Relaxed structures from a DFT study of C2H6 adsorbed on bare Si(100), with buckled dimers (p(2×2))

They can include metastable forms and reference structures, such as a clean host or a free molecule. Learned potentials proposed many of the starting structures, and made any amorphous part.

A slab (C2H22Si56), relaxed in r2SCAN+rVV10 with the first 32 atoms held:
80
Lattice="10.8715 0 0 0 10.8715 0 0 0 30" pbc="T T F"
H 0.814 0.797 5.007
H 6.227 0.815 5
H 1.92 1.904 5.007
H 7.338 1.927 5
H 3.515 3.532 5.007
H 8.969 3.509 5
H 4.622 4.638 5.007
H 10.08 4.62 5
H 6.25 6.233 5.007
H 0.791 6.251 5
H 7.356 7.339 5.007
H 1.903 7.362 5
H 3.533 8.945 5
H 8.951 8.968 5.007
H 4.644 10.056 5
H 10.057 10.074 5.007
Si 0 0 5.929
Si 5.436 0 5.929
Si 2.718 2.718 5.929
Si 8.154 2.718 5.929
Si 0 5.436 5.929
Si 5.436 5.436 5.929
Si 2.718 8.154 5.929
Si 8.154 8.154 5.929
Si 4.077 1.359 7.287
Si 9.513 1.359 7.287
Si 1.359 4.077 7.287
Si 6.795 4.077 7.287
Si 4.077 6.795 7.287
Si 9.513 6.795 7.287
Si 1.359 9.513 7.287
Si 6.795 9.513 7.287
Si 8.145 0.009 8.645
Si 5.483 2.671 8.643
Si 10.823 2.767 8.641
Si 2.709 5.446 8.644
Si 8.162 5.427 8.645
Si 0.048 8.107 8.643
Si 5.388 8.201 8.642
Si 2.726 10.863 8.645
Si 1.334 1.385 9.898
Si 4.101 4.056 9.9
Si 6.77 6.819 9.901
Si 9.537 9.49 9.9
Si 6.817 1.337 10.1
Si 9.49 4.1 10.1
Si 1.383 6.773 10.101
Si 4.053 9.534 10.1
Si 0 0.002 11.226
Si 2.717 2.721 11.221
Si 5.436 5.436 11.231
Si 8.154 8.154 11.224
Si 5.433 0 11.506
Si 8.155 2.717 11.507
Si 0.003 5.434 11.507
Si 2.719 8.154 11.511
Si 4.068 1.512 12.748
Si 9.67 1.368 12.762
Si 1.358 3.922 12.761
Si 6.641 4.068 12.762
Si 4.228 6.796 12.767
Si 9.516 6.946 12.755
Si 6.795 9.365 12.755
Si 1.206 9.515 12.757
Si 2.02 0.695 13.512
Si 3.416 4.734 13.495
Si 7.461 6.126 13.485
Si 8.854 10.181 13.483
Si 0.441 2.281 14.236
Si 4.983 3.155 14.215
Si 5.898 7.701 14.207
Si 10.418 8.607 14.209
H 2.599 8.323 15.429
H 4.172 10.295 15.46
H 2.519 10.836 15.836
C 3.357 10.212 16.184
C 2.919 8.77 16.374
H 3.74 8.163 16.758
H 2.082 8.695 17.07
H 3.697 10.666 17.117

A slab (C2H22Si56), relaxed in r2SCAN+rVV10 with the first 32 atoms held:
80
Lattice="10.8715 0 0 0 10.8715 0 0 0 30" pbc="T T F"
H 0.814 0.797 5.007
H 6.227 0.815 5
H 1.92 1.904 5.007
H 7.338 1.927 5
H 3.515 3.532 5.007
H 8.969 3.509 5
H 4.622 4.638 5.007
H 10.08 4.62 5
H 6.25 6.233 5.007
H 0.791 6.251 5
H 7.356 7.339 5.007
H 1.903 7.362 5
H 3.533 8.945 5
H 8.951 8.968 5.007
H 4.644 10.056 5
H 10.057 10.074 5.007
Si 0 0 5.929
Si 5.436 0 5.929
Si 2.718 2.718 5.929
Si 8.154 2.718 5.929
Si 0 5.436 5.929
Si 5.436 5.436 5.929
Si 2.718 8.154 5.929
Si 8.154 8.154 5.929
Si 4.077 1.359 7.287
Si 9.513 1.359 7.287
Si 1.359 4.077 7.287
Si 6.795 4.077 7.287
Si 4.077 6.795 7.287
Si 9.513 6.795 7.287
Si 1.359 9.513 7.287
Si 6.795 9.513 7.287
Si 8.144 0.009 8.644
Si 5.483 2.671 8.642
Si 10.824 2.766 8.642
Si 2.71 5.444 8.645
Si 8.163 5.427 8.644
Si 0.049 8.106 8.642
Si 5.388 8.201 8.642
Si 2.726 10.863 8.645
Si 1.333 1.383 9.9
Si 4.1 4.051 9.902
Si 6.769 6.818 9.899
Si 9.535 9.488 9.898
Si 6.817 1.337 10.1
Si 9.491 4.101 10.1
Si 1.383 6.771 10.101
Si 4.053 9.534 10.1
Si 10.868 -0.001 11.223
Si 2.716 2.716 11.229
Si 5.436 5.435 11.227
Si 8.153 8.152 11.223
Si 5.433 0.001 11.506
Si 8.155 2.718 11.507
Si 0.003 5.434 11.51
Si 2.718 8.153 11.51
Si 9.669 1.367 12.759
Si 4.075 1.508 12.762
Si 1.358 3.923 12.767
Si 6.643 4.072 12.76
Si 4.23 6.796 12.763
Si 9.516 6.947 12.757
Si 6.793 9.364 12.753
Si 1.204 9.515 12.753
Si 2.019 0.695 13.504
Si 3.418 4.736 13.496
Si 7.459 6.131 13.485
Si 8.85 10.181 13.479
Si 0.443 2.274 14.232
Si 4.99 3.161 14.219
Si 5.893 7.704 14.207
Si 10.416 8.611 14.208
H 2.423 7.731 15.323
H 3.714 9.883 15.589
H 2.014 10.129 16.045
C 2.719 8.094 16.312
C 2.937 9.599 16.305
H 3.63 7.565 16.596
H 1.926 7.812 17.007
H 3.251 9.965 17.285

A slab (C2H22Si56), relaxed in r2SCAN+rVV10 with the first 32 atoms held:
80
Lattice="10.8715 0 0 0 10.8715 0 0 0 30" pbc="T T F"
H 0.814 0.797 5.007
H 6.227 0.815 5
H 1.92 1.904 5.007
H 7.338 1.927 5
H 3.515 3.532 5.007
H 8.969 3.509 5
H 4.622 4.638 5.007
H 10.08 4.62 5
H 6.25 6.233 5.007
H 0.791 6.251 5
H 7.356 7.339 5.007
H 1.903 7.362 5
H 3.533 8.945 5
H 8.951 8.968 5.007
H 4.644 10.056 5
H 10.057 10.074 5.007
Si 0 0 5.929
Si 5.436 0 5.929
Si 2.718 2.718 5.929
Si 8.154 2.718 5.929
Si 0 5.436 5.929
Si 5.436 5.436 5.929
Si 2.718 8.154 5.929
Si 8.154 8.154 5.929
Si 4.077 1.359 7.287
Si 9.513 1.359 7.287
Si 1.359 4.077 7.287
Si 6.795 4.077 7.287
Si 4.077 6.795 7.287
Si 9.513 6.795 7.287
Si 1.359 9.513 7.287
Si 6.795 9.513 7.287
Si 8.145 0.009 8.645
Si 5.484 2.67 8.641
Si 10.825 2.765 8.643
Si 2.71 5.445 8.645
Si 8.164 5.427 8.644
Si 0.048 8.106 8.642
Si 5.388 8.202 8.642
Si 2.726 10.864 8.646
Si 1.337 1.386 9.903
Si 4.103 4.053 9.899
Si 6.773 6.82 9.897
Si 9.538 9.491 9.899
Si 6.816 1.336 10.1
Si 9.491 4.099 10.1
Si 1.383 6.773 10.1
Si 4.053 9.536 10.101
Si 0.001 0.002 11.227
Si 2.72 2.721 11.23
Si 5.44 5.437 11.222
Si 8.154 8.156 11.223
Si 5.432 0.002 11.509
Si 8.152 2.718 11.506
Si 0.003 5.436 11.507
Si 2.717 8.155 11.51
Si 9.663 1.363 12.76
Si 4.078 1.514 12.767
Si 1.359 3.927 12.762
Si 6.638 4.07 12.759
Si 4.23 6.791 12.751
Si 9.513 6.944 12.754
Si 6.789 9.36 12.757
Si 1.206 9.512 12.763
Si 2.018 0.701 13.497
Si 3.415 4.741 13.507
Si 7.457 6.127 13.48
Si 8.846 10.176 13.486
Si 0.445 2.274 14.218
Si 4.994 3.162 14.233
Si 5.888 7.695 14.207
Si 10.413 8.604 14.207
H 2.953 8.467 15.339
H 1.71 6.287 15.595
H 3.425 6.065 16.008
C 2.498 6.572 16.299
C 2.691 8.081 16.329
H 1.778 8.588 16.646
H 3.496 8.364 17.009
H 2.216 6.18 17.277

A slab (C2H22Si56), relaxed in r2SCAN+rVV10 with the first 32 atoms held:
80
Lattice="10.8715 0 0 0 10.8715 0 0 0 30" pbc="T T F"
H 0.814 0.797 5.007
H 6.227 0.815 5
H 1.92 1.904 5.007
H 7.338 1.927 5
H 3.515 3.532 5.007
H 8.969 3.509 5
H 4.622 4.638 5.007
H 10.08 4.62 5
H 6.25 6.233 5.007
H 0.791 6.251 5
H 7.356 7.339 5.007
H 1.903 7.362 5
H 3.533 8.945 5
H 8.951 8.968 5.007
H 4.644 10.056 5
H 10.057 10.074 5.007
Si 0 0 5.929
Si 5.436 0 5.929
Si 2.718 2.718 5.929
Si 8.154 2.718 5.929
Si 0 5.436 5.929
Si 5.436 5.436 5.929
Si 2.718 8.154 5.929
Si 8.154 8.154 5.929
Si 4.077 1.359 7.287
Si 9.513 1.359 7.287
Si 1.359 4.077 7.287
Si 6.795 4.077 7.287
Si 4.077 6.795 7.287
Si 9.513 6.795 7.287
Si 1.359 9.513 7.287
Si 6.795 9.513 7.287
Si 8.145 0.009 8.645
Si 5.484 2.67 8.642
Si 10.823 2.766 8.641
Si 2.709 5.446 8.644
Si 8.163 5.427 8.645
Si 0.047 8.107 8.643
Si 5.389 8.201 8.642
Si 2.727 10.863 8.645
Si 1.334 1.385 9.898
Si 4.101 4.054 9.898
Si 6.772 6.82 9.9
Si 9.537 9.489 9.902
Si 6.818 1.335 10.101
Si 9.489 4.099 10.1
Si 1.381 6.772 10.1
Si 4.055 9.536 10.1
Si 0.001 0.002 11.227
Si 2.718 2.721 11.221
Si 5.437 5.436 11.224
Si 8.155 8.154 11.229
Si 8.155 2.714 11.509
Si 0 5.434 11.507
Si 2.718 8.156 11.506
Si 5.436 10.87 11.51
Si 4.072 1.512 12.75
Si 9.667 1.359 12.765
Si 1.351 3.919 12.759
Si 6.642 4.071 12.757
Si 4.225 6.794 12.754
Si 9.519 6.946 12.761
Si 6.793 9.36 12.765
Si 1.208 9.514 12.758
Si 2.021 0.697 13.505
Si 3.408 4.737 13.48
Si 7.46 6.127 13.485
Si 8.854 10.172 13.497
Si 0.441 2.276 14.235
Si 4.977 3.169 14.206
Si 5.887 7.692 14.206
Si 10.429 8.601 14.218
H 5.582 0.207 15.372
H 3.474 9.693 15.512
H 3.127 0.513 15.943
C 3.68 10.484 16.239
C 5.17 10.773 16.338
H 5.72 9.887 16.662
H 5.372 0.708 17.044
H 3.262 10.164 17.196
